Relaxed point defects in ScGa7N8 (Cm)

Each is one defect in a periodic cell, named by the atoms that it adds and removes. Nearby atoms may have rearranged, and its site needn't be the most stable one. Unless it was free, the lattice is the bulk crystal's, which may come from another functional.

One interstitial Mg atom (Ga28MgN32Sc4, charge +2), loosely relaxed in r2SCAN:
65
Lattice="-5.2125 6.4452 5.5856 5.2125 6.4452 -5.5856 -5.2211 6.4452 -5.5887" pbc="T T T"
Ga 0.076 11.323 -8.338
N -0.721 9.653 -7.549
Ga -2.606 16.097 -7.478
Ga -2.561 12.873 -7.449
N -0.605 12.887 -7.439
Ga -2.754 9.652 -7.221
Ga -5.124 16.096 -5.653
N -3.139 6.44 -5.583
Ga -0.041 6.463 -5.57
N 1.948 6.545 -5.636
Sc 0.004 9.652 -5.596
N 2.073 9.652 -5.599
Ga -0.042 12.844 -5.571
Sc -5.204 12.878 -5.583
N -3.137 12.865 -5.585
N -3.18 16.099 -5.591
Ga -5.257 9.652 -5.525
N -3.274 9.653 -5.44
Ga -2.56 14.477 -4.651
Ga -2.593 8.015 -4.572
N -0.659 8 -4.599
N -5.865 8.086 -4.591
Ga 2.631 8.089 -4.619
N -5.866 11.219 -4.591
Ga -2.593 11.29 -4.572
N -0.66 11.306 -4.601
N -5.899 14.569 -4.594
N -5.9 17.625 -4.594
Mg -6.903 16.096 -3.729
N -3.213 4.798 -2.803
Ga 0.021 4.827 -2.785
N 2.018 4.787 -2.801
Ga 0.019 8.023 -2.796
N 1.976 8.022 -2.781
Ga -5.201 8.065 -2.775
Ga -5.201 11.243 -2.776
Ga 0.02 11.282 -2.799
Ga -5.138 14.426 -2.75
N -3.215 14.509 -2.805
N -3.238 8.048 -2.732
N -3.239 11.258 -2.733
Ga -2.537 3.206 -1.861
Ga -2.592 6.408 -1.901
N -0.653 6.424 -1.93
N -5.883 9.654 -1.933
N -0.582 9.654 -1.872
Ga -7.777 12.877 -1.862
N -5.82 12.863 -1.852
Ga -2.592 12.899 -1.904
N -0.653 12.879 -1.93
N -0.568 3.206 -1.841
Ga -2.539 9.654 -1.835
N -3.266 6.314 -0.05
Sc -5.199 9.653 -0.007
Sc -10.418 12.873 0.003
N -3.088 9.653 0.075
Ga -2.717 7.84 0.839
Ga -2.716 11.465 0.843
Ga -7.772 11.274 0.937
Ga -2.581 4.769 0.966
N -5.824 7.974 0.978
N -5.823 11.333 0.979
N -3.236 4.838 2.804
Ga -5.193 8.031 2.8
N -3.194 8.074 2.782
